Relaxed point defects in LiMgCs13Ge16 (P21/c)

Each is one defect in a periodic cell, named by the atoms that it adds and removes. Nearby atoms may have rearranged, and its site needn't be the most stable one. Unless it was free, the lattice is the bulk crystal's, which may come from another functional.

Ge in place of one Cs atom (Cs25Ge33Li2Mg2, charge -3), loosely relaxed in r2SCAN:
62
Lattice="0 13.6278 0 -0.0592 0 13.646 13.6482 0 -0.0115" pbc="T T T"
Cs 13.068 6 0.041
Ge 10.066 3.587 0.07
Ge 4.195 7.763 0.469
Cs 10.086 9.556 0.616
Ge 2.735 0.844 0.696
Ge 0.776 2.535 0.918
Ge 6.238 9.371 0.937
Cs 10.902 0.844 2.084
Ge 5.875 7.245 2.435
Cs 0.566 10.532 2.439
Cs 6.507 3.173 2.537
Ge 4.285 9.229 2.532
Ge 2.721 2.539 2.576
Ge 1.033 0.632 2.66
Cs 9.351 5.972 3.145
Cs 4.522 12.922 3.534
Cs 2.591 6.098 3.599
Cs 12.947 3.702 4.149
Ge 12.779 7.458 4.075
Ge 11.142 9.409 4.148
Cs 7.513 10.01 4.412
Ge 8.084 0.363 4.67
Ge 9.466 2.447 4.838
Ge 13.08 9.387 5.789
Ge 11.096 7.725 6.046
Ge 7.331 2.492 6.126
Cs 3.208 9.219 6.107
Cs 3.585 2.597 6.197
Li 13.524 6.736 6.752
Cs 13.236 0.146 6.865
Ge 9.372 1.007 6.908
Mg 6.781 13.604 7.04
Cs 9.979 11.013 7.406
Ge 4.095 12.741 7.387
Ge 2.305 5.815 7.468
Ge 0.459 3.992 7.746
Cs 10.166 4.568 7.658
Ge 6.09 11.024 7.735
Cs 0.672 9.715 9.257
Ge 4.12 11.088 9.287
Ge 2.399 4.173 9.401
Ge 0.596 5.955 9.433
Cs 6.162 3.492 9.47
Ge 5.726 13.007 9.469
Cs 10.956 7.574 9.977
Cs 4.262 7.43 10.172
Cs 2.554 0.726 10.531
Ge 12.947 12.821 10.791
Ge 7.6 6.528 10.922
Ge 11.191 11.011 10.909
Cs 9.019 0.854 10.968
Cs 12.716 2.867 11.142
Ge 9.324 4.48 11.193
Cs 7.456 10.222 11.15
Ge 13.208 10.84 12.472
Ge 11.382 12.623 12.833
Ge 7.597 4.125 13.004
Cs 3.724 4.215 13.006
Cs 3.323 11.139 12.952
Ge 9.393 6.109 13.167
Mg 6.717 6.826 13.416
Li 0.178 13.534 13.548

Ge in place of one Cs atom (Cs25Ge33Li2Mg2, charge -5), relaxed in r2SCAN:
62
Lattice="0 13.6278 0 -0.0592 0 13.646 13.6482 0 -0.0115" pbc="T T T"
Cs 13.646 6.809 -0.009
Ge 2.49 1.068 0.415
Ge 4.13 7.654 0.491
Cs 10.396 2.289 0.768
Ge 0.541 2.766 0.807
Cs 9.996 9.435 0.767
Ge 6.153 9.356 0.87
Ge 0.854 0.729 2.436
Ge 2.485 2.637 2.432
Cs 6.063 3.339 2.363
Ge 4.207 9.253 2.441
Ge 5.79 7.295 2.521
Cs 0.612 10.572 2.665
Cs 9.219 6.043 3.332
Cs 4.141 13.055 3.516
Cs 2.467 6.037 3.775
Cs 11.439 12.958 3.851
Ge 12.638 7.183 4.047
Ge 7.678 0.468 4.207
Ge 11.086 9.218 4.195
Ge 9.168 2.485 4.304
Cs 7.492 10.244 4.429
Cs 12.927 3.064 4.681
Ge 13.092 9.164 5.714
Ge 7.097 2.557 5.754
Ge 11.082 7.544 6.095
Cs 3.224 9.408 6.139
Cs 2.941 2.254 6.186
Ge 9.27 1.012 6.313
Mg 6.797 0.001 6.81
Li -0.027 6.817 6.817
Ge -0.005 13.613 6.795
Ge 4.326 12.62 7.306
Cs 10.665 11.383 7.426
Cs 10.367 4.23 7.478
Ge 2.514 6.089 7.526
Ge 0.505 4.468 7.902
Ge 6.503 11.074 7.868
Cs 0.669 10.561 8.939
Cs 6.102 3.386 9.192
Ge 4.429 11.149 9.316
Ge 2.509 4.412 9.423
Ge 5.922 13.163 9.414
Ge 0.954 6.446 9.572
Cs 2.153 0.671 9.757
Cs 11.126 7.597 9.847
Cs 9.451 0.575 10.108
Cs 4.372 7.589 10.291
Cs 12.984 3.061 10.954
Ge 7.804 6.334 11.099
Ge 9.386 4.376 11.179
Ge 11.106 11 11.182
Ge 12.742 12.903 11.187
Cs 7.53 10.293 11.258
Ge 7.441 4.274 12.752
Ge 13.052 10.86 12.805
Cs 3.198 11.341 12.849
Cs 3.597 4.193 12.851
Ge 9.465 5.976 13.128
Ge 11.107 12.56 13.206
Li -0.056 0.004 13.639
Mg 6.768 6.815 13.633

Ge in place of one Cs atom (Cs25Ge33Li2Mg2, charge +2, atomic moments summing to 0.4 μB), relaxed in r2SCAN:
62
Lattice="0 13.6278 0 -0.0592 0 13.646 13.6482 0 -0.0115" pbc="T T T"
Mg 6.745 7.018 0.034
Ge 4.166 7.788 0.373
Ge 2.493 0.943 0.604
Cs 10.062 9.512 0.716
Cs 10.466 2.361 0.826
Ge 0.536 2.644 0.944
Ge 6.186 9.484 0.888
Ge 4.205 9.263 2.396
Ge 2.549 2.585 2.504
Cs 6.202 3.327 2.459
Ge 5.791 7.346 2.497
Cs 0.721 10.558 2.464
Ge 0.838 0.696 2.613
Cs 11.131 12.881 3.242
Cs 4.402 12.982 3.322
Cs 2.49 6.099 3.571
Cs 9.143 6.166 3.719
Ge 12.815 7.51 4.068
Ge 7.854 0.529 4.266
Cs 12.981 3.677 4.284
Ge 11.068 9.367 4.284
Cs 7.449 10.278 4.347
Ge 9.464 2.458 4.388
Ge 13.204 9.437 5.701
Ge 7.491 2.58 5.918
Cs 3.601 2.617 6.041
Cs 3.313 9.258 6.092
Ge 11.258 7.764 6.181
Ge 9.489 0.869 6.338
Mg 6.832 0.004 6.767
Li 0.011 6.767 6.753
Cs 0.166 13.354 6.823
Ge 4.184 12.789 7.193
Ge 2.44 5.875 7.434
Cs 10.469 4.509 7.627
Cs 9.978 10.836 7.598
Ge 6.163 11.097 7.705
Ge 0.567 4.091 7.766
Cs 6.141 3.356 9.15
Ge 4.137 11.252 9.184
Ge 2.605 4.244 9.322
Cs 0.156 9.588 9.34
Ge 5.762 13.183 9.285
Ge 0.744 5.988 9.462
Cs 9.328 0.579 10.091
Cs 4.284 7.593 10.085
Cs 2.509 0.728 10.408
Ge 12.801 12.86 10.941
Cs 12.952 3.031 11.082
Ge 7.874 6.529 11.139
Ge 9.412 4.376 11.248
Ge 10.387 6.762 11.194
Cs 7.392 10.455 11.184
Ge 11.016 11.02 11.17
Ge 7.36 4.439 12.599
Ge 13.087 11.02 12.673
Cs 3.232 11.278 12.816
Cs 3.408 4.247 12.961
Ge 11.147 12.747 12.985
Cs 0.028 7.181 13.161
Ge 9.331 5.922 13.38
Li -0.026 0.01 13.629

Ge in place of one Cs atom (Cs25Ge33Li2Mg2, charge -2, atomic moments summing to 0.3 μB), relaxed in r2SCAN:
62
Lattice="0 13.6278 0 -0.0592 0 13.646 13.6482 0 -0.0115" pbc="T T T"
Cs 13.531 7.023 0.13
Mg 6.736 6.946 0.18
Ge 4.126 7.663 0.552
Ge 2.563 0.839 0.652
Ge 0.693 2.622 0.966
Ge 6.03 9.458 1.119
Cs 9.84 10.251 1.064
Cs 10.52 1.76 1.241
Ge 3.954 9.21 2.52
Cs 0.478 10.604 2.542
Ge 0.871 0.64 2.624
Ge 2.639 2.462 2.601
Ge 5.701 7.393 2.703
Cs 6.236 3.428 2.762
Cs 9.452 6.167 3.071
Cs 4.426 12.859 3.392
Cs 2.524 5.958 3.707
Ge 12.856 7.434 4.129
Cs 12.927 3.659 4.254
Ge 11.187 9.344 4.343
Ge 7.895 0.368 4.352
Cs 7.522 10.108 4.474
Ge 9.398 2.366 4.57
Ge 13.177 9.257 5.919
Cs 12.904 13.168 5.867
Ge 7.394 2.361 6.081
Ge 11.217 7.55 6.142
Cs 3.383 9.024 6.162
Cs 3.502 2.354 6.256
Ge 9.424 0.715 6.468
Li 0.01 6.647 6.879
Mg 6.802 13.452 6.872
Ge 4.216 12.485 7.307
Ge 2.47 5.696 7.504
Cs 10.294 4.245 7.646
Cs 10.062 10.757 7.581
Ge 6.285 10.903 7.832
Ge 0.524 3.997 7.852
Cs 0.746 9.752 9.319
Ge 4.271 10.978 9.318
Cs 6.188 3.326 9.43
Ge 5.778 12.979 9.404
Ge 2.505 4.082 9.456
Ge 0.829 5.975 9.51
Cs 11.087 7.307 10.029
Cs 9.267 0.372 10.183
Cs 2.425 0.552 10.321
Cs 4.259 7.345 10.276
Ge 12.84 12.706 10.723
Ge 11.159 10.814 11.088
Cs 12.854 2.935 11.193
Ge 9.172 3.998 11.234
Ge 7.675 6.114 11.215
Cs 7.491 9.897 11.244
Ge 13.187 10.9 12.591
Ge 11.316 12.688 12.776
Cs 3.283 11.163 12.916
Cs 3.731 4.096 13.026
Ge 9.21 7.101 13.074
Ge 10.562 4.988 13.207
Ge 8.044 4.548 13.43
Li 0.068 13.514 13.602

Ge in place of one Cs atom (Cs25Ge33Li2Mg2, charge -4, atomic moments summing to 0.5 μB), relaxed in r2SCAN:
62
Lattice="0 13.6278 0 -0.0592 0 13.646 13.6482 0 -0.0115" pbc="T T T"
Cs -0.001 6.811 0.002
Ge 2.469 1.094 0.426
Ge 4.127 7.661 0.477
Cs 10.352 2.29 0.73
Cs 9.986 9.414 0.757
Ge 0.514 2.779 0.852
Ge 6.167 9.356 0.877
Cs 6.06 3.338 2.339
Ge 0.841 0.725 2.433
Ge 4.205 9.257 2.428
Ge 2.475 2.638 2.456
Ge 5.776 7.288 2.515
Cs 0.621 10.587 2.649
Cs 9.212 6.071 3.345
Cs 4.162 13.056 3.486
Cs 2.469 6.055 3.747
Cs 11.337 12.976 3.73
Ge 12.645 7.235 4.059
Ge 7.696 0.468 4.215
Ge 11.085 9.256 4.204
Ge 9.164 2.502 4.3
Cs 7.46 10.231 4.405
Cs 12.928 3.054 4.688
Ge 13.103 9.191 5.719
Ge 7.095 2.563 5.751
Ge 11.087 7.605 6.117
Cs 3.281 9.352 6.13
Cs 3.023 2.266 6.221
Ge 9.258 1.046 6.324
Mg 6.797 0.001 6.81
Li -0.027 6.815 6.815
Ge 0.005 13.6 6.783
Ge 4.337 12.589 7.296
Cs 10.584 11.37 7.394
Cs 10.308 4.288 7.488
Ge 2.507 6.028 7.503
Ge 0.493 4.439 7.897
Ge 6.505 11.069 7.871
Cs 0.669 10.565 8.936
Cs 6.135 3.397 9.219
Ge 4.432 11.13 9.316
Ge 2.51 4.375 9.414
Ge 5.902 13.162 9.407
Ge 0.947 6.393 9.559
Cs 2.252 0.652 9.875
Cs 11.126 7.578 9.876
Cs 9.425 0.573 10.142
Cs 4.381 7.562 10.276
Cs 12.976 3.05 10.974
Ge 7.816 6.342 11.105
Ge 9.387 4.374 11.19
Ge 11.118 10.997 11.162
Ge 12.755 12.907 11.187
Cs 7.535 10.291 11.281
Ge 7.429 4.275 12.745
Ge 13.077 10.853 12.769
Cs 3.608 4.219 12.861
Cs 3.244 11.343 12.889
Ge 9.468 5.971 13.141
Ge 11.126 12.54 13.193
Li -0.056 0.004 13.639
Mg 6.768 6.816 13.633

Ge in place of one Li atom (Cs26Ge33LiMg2, charge -1, atomic moments summing to 0.7 μB), relaxed in r2SCAN:
62
Lattice="0 13.6278 0 -0.0592 0 13.646 13.6482 0 -0.0115" pbc="T T T"
Ge 0.009 0.013 0.014
Ge 4.149 7.713 0.482
Cs 10.48 2.353 0.64
Cs 10 9.432 0.553
Ge 2.583 1.05 0.831
Ge 6.176 9.381 0.838
Ge 0.655 2.726 1.084
Ge 4.248 9.303 2.436
Cs 0.666 10.658 2.408
Cs 6.217 3.362 2.506
Ge 5.816 7.332 2.503
Ge 0.916 0.793 2.771
Ge 2.628 2.754 2.803
Cs 11.149 12.923 2.957
Cs 9.302 6.145 3.344
Cs 4.361 13.037 3.48
Cs 2.584 6.18 3.752
Ge 12.83 7.523 4.031
Ge 11.131 9.401 4.142
Ge 7.86 0.444 4.306
Cs 12.985 3.759 4.337
Cs 7.457 10.213 4.288
Ge 9.425 2.409 4.356
Ge 13.108 9.456 5.751
Ge 7.474 2.515 5.936
Ge 11.193 7.72 6.045
Cs 3.27 9.264 6.108
Ge 9.5 0.845 6.334
Cs 3.612 2.686 6.272
Mg 6.794 -0.001 6.815
Li 13.616 6.812 6.81
Cs 13.614 13.626 6.814
Ge 4.086 12.782 7.294
Cs 9.975 10.94 7.36
Cs 10.315 4.362 7.522
Ge 2.392 5.904 7.585
Ge 6.112 11.111 7.693
Ge 0.478 4.168 7.88
Cs 6.129 3.409 9.345
Cs 0.602 9.865 9.293
Ge 4.16 11.217 9.271
Ge 5.725 13.181 9.325
Ge 2.456 4.223 9.488
Ge 0.756 6.1 9.599
Cs 11.001 7.446 9.88
Cs 9.225 0.586 10.153
Cs 4.284 7.481 10.285
Cs 2.435 0.7 10.673
Ge 10.957 10.871 10.829
Ge 12.67 12.826 10.85
Ge 7.768 6.293 11.128
Cs 7.367 10.263 11.126
Cs 12.916 2.964 11.219
Ge 9.337 4.324 11.197
Ge 12.933 10.899 12.539
Ge 7.41 4.245 12.795
Ge 11.014 12.579 12.795
Cs 3.106 11.273 12.99
Cs 3.588 4.199 13.076
Ge 9.436 5.915 13.149
Mg 6.763 6.813 13.639
Cs 13.587 6.815 13.628

Ge in place of one Li atom (Cs26Ge33LiMg2, charge -2, atomic moments summing to 0.5 μB), relaxed in r2SCAN:
62
Lattice="0 13.6278 0 -0.0592 0 13.646 13.6482 0 -0.0115" pbc="T T T"
Ge 0.012 0.014 0.017
Ge 4.134 7.67 0.475
Cs 10.005 9.443 0.535
Cs 10.475 2.329 0.644
Ge 6.164 9.37 0.83
Ge 2.542 1.044 0.854
Ge 0.632 2.75 1.125
Ge 4.226 9.281 2.41
Cs 0.649 10.707 2.374
Cs 6.208 3.276 2.452
Ge 5.802 7.316 2.503
Ge 0.869 0.797 2.802
Ge 2.613 2.739 2.837
Cs 11.116 12.933 2.941
Cs 9.288 6.149 3.328
Cs 4.38 13.044 3.431
Cs 2.561 6.18 3.742
Ge 12.827 7.527 4.026
Ge 11.128 9.403 4.141
Cs 7.447 10.239 4.246
Ge 7.865 0.455 4.324
Ge 9.415 2.427 4.376
Cs 12.968 3.767 4.381
Ge 13.111 9.456 5.743
Ge 7.462 2.533 5.955
Ge 11.195 7.72 6.043
Cs 3.293 9.241 6.085
Cs 3.632 2.669 6.3
Ge 9.499 0.882 6.37
Mg 6.794 -0.001 6.816
Cs 13.613 0 6.81
Li 13.617 6.814 6.809
Cs 9.957 10.958 7.332
Ge 4.088 12.743 7.26
Cs 10.291 4.386 7.546
Ge 2.392 5.907 7.585
Ge 6.125 11.092 7.674
Ge 0.474 4.173 7.886
Cs 0.618 9.858 9.25
Ge 4.172 11.197 9.252
Ge 5.722 13.17 9.308
Cs 6.14 3.382 9.389
Ge 2.458 4.223 9.488
Ge 0.761 6.1 9.604
Cs 11.024 7.445 9.888
Cs 9.204 0.58 10.202
Cs 4.298 7.476 10.302
Cs 2.464 0.689 10.688
Ge 10.967 10.881 10.799
Ge 12.706 12.817 10.814
Ge 7.782 6.308 11.128
Ge 9.36 4.345 11.222
Cs 7.373 10.345 11.177
Cs 12.934 2.915 11.252
Ge 12.955 10.875 12.499
Ge 7.422 4.256 12.802
Ge 11.058 12.585 12.774
Cs 3.115 11.298 12.988
Cs 3.584 4.189 13.094
Ge 9.452 5.959 13.155
Mg 6.764 6.813 13.639
Cs 13.586 6.815 13.627

Ge in place of one Mg atom (Cs26Ge33Li2Mg, charge -2), relaxed in r2SCAN:
62
Lattice="0 13.6278 0 -0.0592 0 13.646 13.6482 0 -0.0115" pbc="T T T"
Li 0.004 0.001 0
Ge 4.152 7.644 0.494
Cs 10.326 2.427 0.64
Ge 2.506 0.888 0.723
Cs 9.962 9.541 0.66
Ge 6.164 9.341 0.892
Ge 0.595 2.64 0.99
Cs 6.273 3.335 2.504
Ge 5.821 7.279 2.529
Ge 4.222 9.22 2.469
Cs 0.714 10.584 2.537
Ge 2.555 2.562 2.624
Ge 0.837 0.697 2.708
Cs 11.065 13.014 3.095
Cs 9.286 6.232 3.414
Cs 4.464 13.001 3.597
Cs 2.571 6.056 3.704
Ge 9.524 2.644 4.163
Ge 12.83 7.57 4.151
Ge 11.131 9.466 4.211
Ge 7.962 0.577 4.347
Cs 12.963 3.726 4.294
Cs 7.361 10.411 4.385
Ge 13.095 9.546 5.832
Ge 7.661 2.629 5.961
Ge 11.179 7.833 6.145
Ge 9.652 1.066 6.25
Cs 3.249 9.146 6.193
Cs 3.75 2.516 6.256
Cs -0.024 0.003 6.819
Li -0.028 6.813 6.822
Ge 6.797 13.62 6.819
Cs 10.342 4.484 7.439
Cs 9.847 11.112 7.374
Ge 3.955 12.559 7.366
Ge 2.414 5.792 7.485
Ge 5.939 10.991 7.67
Ge 0.496 4.083 7.804
Cs 6.235 3.219 9.243
Cs 0.633 9.902 9.338
Ge 5.635 13.054 9.28
Ge 2.465 4.162 9.421
Ge 0.767 6.06 9.483
Ge 4.074 10.99 9.463
Cs 11.023 7.571 9.926
Cs 9.139 0.628 10.023
Cs 4.312 7.401 10.21
Cs 2.536 0.619 10.538
Ge 12.766 12.929 10.927
Ge 11.042 11.069 11.006
Cs 12.882 3.044 11.098
Ge 7.772 6.351 11.099
Cs 7.324 10.305 11.134
Ge 9.37 4.408 11.16
Ge 12.998 10.985 12.645
Ge 7.428 4.289 12.737
Ge 11.091 12.743 12.907
Cs 3.631 4.09 12.971
Cs 3.259 11.198 12.989
Ge 9.441 5.986 13.133
Cs -0.057 6.817 13.642
Mg 6.767 6.816 13.637

Ge in place of one Mg atom (Cs26Ge33Li2Mg, charge -1, atomic moments summing to 0.4 μB), relaxed in r2SCAN:
62
Lattice="0 13.6278 0 -0.0592 0 13.646 13.6482 0 -0.0115" pbc="T T T"
Li 0.003 0.001 0
Ge 4.161 7.655 0.505
Cs 10.367 2.462 0.633
Ge 2.504 0.889 0.706
Cs 9.983 9.514 0.651
Ge 6.17 9.345 0.892
Ge 0.595 2.639 0.983
Cs 6.243 3.378 2.493
Ge 5.834 7.286 2.534
Ge 4.234 9.227 2.48
Cs 0.713 10.574 2.528
Ge 2.562 2.565 2.607
Ge 0.848 0.698 2.699
Cs 11.091 12.988 3.076
Cs 9.306 6.241 3.403
Cs 4.42 13.002 3.556
Cs 2.575 6.061 3.699
Ge 9.529 2.632 4.184
Ge 12.834 7.574 4.154
Ge 11.132 9.465 4.211
Ge 7.962 0.583 4.311
Cs 12.987 3.741 4.284
Cs 7.396 10.339 4.371
Ge 13.095 9.553 5.831
Ge 7.627 2.602 5.915
Ge 11.182 7.832 6.148
Ge 9.618 1.026 6.23
Cs 3.707 2.537 6.228
Cs 3.246 9.16 6.163
Cs -0.026 0.001 6.82
Li -0.027 6.814 6.821
Ge 6.799 13.621 6.817
Cs 9.89 11.091 7.401
Ge 3.988 12.601 7.392
Cs 10.346 4.469 7.465
Ge 2.412 5.797 7.483
Ge 5.97 11.017 7.72
Ge 0.499 4.076 7.802
Cs 6.2 3.289 9.259
Cs 0.607 9.886 9.348
Ge 5.639 13.046 9.317
Ge 2.463 4.165 9.421
Ge 4.064 11.002 9.445
Ge 0.76 6.056 9.478
Cs 11.02 7.568 9.93
Cs 9.183 0.629 10.066
Cs 4.29 7.391 10.222
Cs 2.508 0.643 10.554
Ge 12.753 12.929 10.936
Ge 11.036 11.064 11.022
Cs 12.883 3.055 11.105
Ge 7.762 6.345 11.094
Cs 7.353 10.257 11.141
Ge 9.36 4.403 11.15
Ge 7.423 4.287 12.736
Ge 13 10.987 12.651
Ge 11.091 12.738 12.924
Cs 3.61 4.116 12.98
Cs 3.22 11.165 12.996
Ge 9.432 5.975 13.125
Cs -0.057 6.816 13.643
Mg 6.767 6.816 13.637

One interstitial Cs atom (Cs53Ge64Li4Mg4, charge +1), relaxed in r2SCAN:
125
Lattice="13.5891 0 13.6344 0.0592 13.6278 -13.646 -0.0592 13.6278 13.646" pbc="T T T"
Ge 0.844 14.366 -10.947
Cs 0.04 13.631 -6.81
Ge 4.227 12.841 -6.231
Ge 0.538 17.797 -5.825
Cs 0.72 9.876 -4.324
Ge 4.311 11.196 -4.33
Ge 5.931 13.129 -4.21
Ge 2.52 17.854 -4.225
Ge 0.821 6.097 -4.142
Ge 0.836 19.748 -4.123
Cs 2.59 14.355 -3.12
Cs 3.144 11.095 -0.767
Ge 7.48 17.833 -0.797
Ge 11.07 12.743 -0.686
Cs 3.636 17.827 -0.666
Li 0.038 13.614 -0.018
Li 13.609 13.647 0.014
Cs 0.012 20.433 -0.002
Mg 6.819 20.442 0.014
Cs 6.911 13.56 0.055
Ge 4.184 7.721 0.452
Ge 4.163 21.325 0.498
Cs 10.027 9.409 0.657
Ge 2.563 14.515 0.69
Ge 6.186 9.429 0.789
Cs 10.52 16.178 0.758
Ge 0.626 16.249 0.923
Ge 0.558 2.694 0.994
Ge 4.257 9.312 2.406
Ge 4.25 22.927 2.446
Ge 5.867 7.387 2.473
Cs 0.677 10.538 2.519
Ge 5.832 20.979 2.531
Cs 0.697 24.185 2.53
Ge 2.512 2.6 2.615
Ge 0.853 14.317 2.648
Ge 2.545 16.206 2.591
Cs 6.119 17.238 2.636
Cs 11.075 12.901 3.123
Cs 9.286 6.162 3.406
Cs 9.31 19.822 3.399
Cs 4.182 12.936 3.617
Cs 2.594 6.138 3.684
Cs 2.566 19.758 3.706
Ge 11.129 9.404 4.217
Ge 7.717 14.112 4.19
Cs 7.453 10.179 4.347
Ge 9.333 16.051 4.305
Cs 12.931 17.383 4.32
Cs 7.465 23.855 4.334
Ge 13.11 9.461 5.818
Ge 7.467 2.539 5.95
Ge 7.403 16.122 5.899
Ge 11.183 7.743 6.13
Cs 3.263 9.234 6.13
Ge 11.175 21.378 6.129
Cs 3.601 2.683 6.181
Ge 9.412 14.414 6.214
Cs 3.579 16.281 6.192
Cs 3.316 22.89 6.154
Mg 6.819 0.024 6.845
Mg 6.766 13.601 6.787
Li -0.025 20.435 6.814
Li 13.616 20.449 6.824
Ge 4.094 12.772 7.339
Cs 10.006 24.602 7.444
Cs 10.322 4.393 7.51
Ge 2.408 5.884 7.506
Cs 9.996 10.95 7.46
Cs 10.272 17.988 7.473
Ge 2.415 19.503 7.506
Ge 6.121 11.088 7.688
Ge 6.176 24.756 7.715
Ge 0.49 17.778 7.797
Cs 6.137 3.436 9.305
Ge 4.202 11.193 9.296
Ge 5.777 13.152 9.337
Cs 6.128 17.027 9.292
Cs 0.623 9.922 9.388
Ge 2.457 17.837 9.417
Cs 11.026 21.123 9.931
Cs 9.394 0.698 10.025
Cs 11.002 7.498 9.95
Cs 4.307 7.46 10.228
Cs 9.261 14.232 10.173
Cs 4.28 21.06 10.233
Cs 2.503 14.335 10.54
Ge 12.81 12.895 10.94
Ge 11.085 11.031 11.023
Cs 7.466 23.629 10.977
Cs 12.916 3.094 11.118
Cs 7.411 10.255 11.136
Cs 12.895 16.696 11.105
Ge 7.76 19.899 11.099
Ge 11.029 24.683 11.055
Ge 9.344 4.325 11.228
Ge 7.73 6.245 11.158
Ge 9.34 17.95 11.185
Ge 13.039 10.941 12.646
Ge 12.95 24.641 12.722
Ge 7.401 17.87 12.773
Ge 11.149 12.696 12.935
Cs 3.22 11.217 12.951
Cs 3.57 17.791 12.999
Ge 9.429 19.552 13.132
Ge 9.416 5.922 13.179
Cs 13.584 6.821 13.635
Mg 6.777 20.442 13.616
Cs 9.964 9.473 14.284
Ge 2.386 14.564 14.348
Cs 10.307 16.037 14.333
Ge 6.129 9.382 14.504
Cs 6.126 16.999 16.144
Cs 11.02 12.918 16.741
Cs 4.272 13.02 17.108
Ge 12.772 7.531 17.779
Ge 12.756 21.139 17.759
Ge 11.075 9.417 17.865
Ge 7.752 14.104 17.945
Cs 12.899 17.341 17.902
Ge 9.328 16.061 17.989
Ge 13.039 9.478 19.488
Ge 9.434 14.481 19.944
Cs 13.553 13.63 20.451
Ge 12.66 12.947 24.647

Li in place of one Mg atom (Cs52Ge64Li5Mg3, charge -1), relaxed in r2SCAN:
124
Lattice="13.5891 0 13.6344 0.0592 13.6278 -13.646 -0.0592 13.6278 13.646" pbc="T T T"
Ge 0.859 14.335 -10.951
Li 0.029 6.814 -6.823
Cs 0.125 13.597 -6.812
Ge 4.144 12.731 -6.305
Ge 0.556 17.788 -5.836
Cs 0.724 9.892 -4.309
Ge 4.223 11.145 -4.316
Ge 5.805 13.137 -4.346
Ge 2.526 17.848 -4.223
Ge 0.836 6.097 -4.122
Ge 0.832 19.738 -4.129
Cs 9.281 14.248 -3.517
Cs 2.598 14.316 -3.135
Cs 7.431 10.3 -2.515
Ge 7.467 17.912 -0.889
Cs 3.317 11.206 -0.699
Ge 11.196 12.702 -0.713
Cs 3.629 17.776 -0.661
Li 0 0 0.001
Cs 0.005 6.818 -0.005
Mg 6.824 6.814 -0.006
Li 0.001 13.628 -0.001
Ge 4.152 7.678 0.486
Ge 4.153 21.303 0.478
Cs 10.009 9.467 0.613
Ge 2.46 14.561 0.689
Cs 10.331 16.046 0.673
Ge 6.18 9.344 0.883
Ge 0.527 2.653 0.985
Ge 0.536 16.285 0.989
Ge 5.807 7.274 2.515
Ge 4.237 9.239 2.463
Cs 0.678 10.561 2.512
Cs 6.179 16.987 2.468
Ge 5.805 20.908 2.513
Ge 4.238 22.872 2.454
Cs 0.711 24.187 2.531
Ge 2.494 2.592 2.608
Ge 2.507 16.229 2.6
Ge 0.816 14.34 2.695
Cs 11.068 12.918 3.101
Cs 9.272 6.159 3.397
Cs 4.339 12.977 3.418
Cs 9.274 19.811 3.393
Cs 2.567 6.085 3.719
Cs 2.549 19.745 3.726
Ge 11.122 9.42 4.204
Cs 7.444 10.157 4.344
Ge 7.811 14.091 4.298
Cs 12.933 17.354 4.304
Ge 9.378 16.058 4.353
Cs 7.422 23.867 4.352
Ge 13.094 9.478 5.819
Ge 7.488 2.505 5.928
Ge 7.431 16.16 5.928
Ge 11.169 7.755 6.114
Cs 3.277 9.24 6.129
Ge 11.169 21.374 6.123
Cs 3.66 2.615 6.202
Cs 3.582 16.269 6.179
Cs 3.302 22.88 6.156
Ge 9.462 14.496 6.33
Li 6.795 0.003 6.819
Li -0.03 6.814 6.823
Mg 6.794 13.628 6.817
Ge 4.127 12.759 7.304
Cs 9.93 24.643 7.429
Cs 10.283 4.377 7.476
Ge 2.42 5.882 7.511
Cs 10.008 10.987 7.455
Cs 10.313 18.015 7.506
Ge 2.42 19.501 7.52
Ge 6.158 11.095 7.707
Ge 6.103 24.746 7.7
Ge 0.494 17.779 7.817
Cs 6.17 3.386 9.28
Cs 0.657 9.901 9.33
Ge 4.211 11.198 9.281
Ge 5.779 13.164 9.337
Cs 6.145 17.099 9.29
Ge 2.467 17.837 9.431
Cs 11.04 7.51 9.908
Cs 11.022 21.17 9.915
Cs 4.317 7.444 10.24
Cs 9.25 14.278 10.216
Cs 4.318 21.1 10.235
Cs 2.522 14.338 10.533
Ge 12.776 12.915 10.939
Ge 11.084 11.027 11.033
Ge 11.097 24.664 11.025
Cs 12.88 3.069 11.105
Ge 7.784 6.346 11.12
Cs 12.913 16.693 11.123
Ge 7.783 19.983 11.119
Ge 9.352 4.383 11.181
Cs 7.41 10.268 11.165
Ge 9.352 18.017 11.171
Ge 13.054 10.97 12.645
Ge 13.062 24.601 12.651
Ge 7.409 17.912 12.75
Ge 11.131 12.694 12.944
Cs 3.257 11.208 12.96
Cs 3.58 17.789 13.02
Ge 9.437 19.577 13.148
Ge 9.437 5.953 13.155
Mg 6.765 6.814 13.64
Cs 13.584 20.438 13.639
Cs 9.96 9.481 14.295
Ge 2.394 14.554 14.346
Cs 10.271 16.049 14.333
Ge 6.123 9.343 14.523
Cs 6.161 16.959 16.148
Cs 10.998 12.94 16.767
Cs 4.321 13.009 17.143
Ge 12.758 7.516 17.763
Ge 12.754 21.16 17.757
Ge 11.065 9.407 17.856
Ge 9.371 16.115 17.947
Cs 12.868 17.365 17.943
Ge 7.795 14.119 17.969
Ge 13.033 9.467 19.47
Ge 9.452 14.525 19.932
Cs 13.467 13.659 20.444
Ge 12.734 12.92 24.587
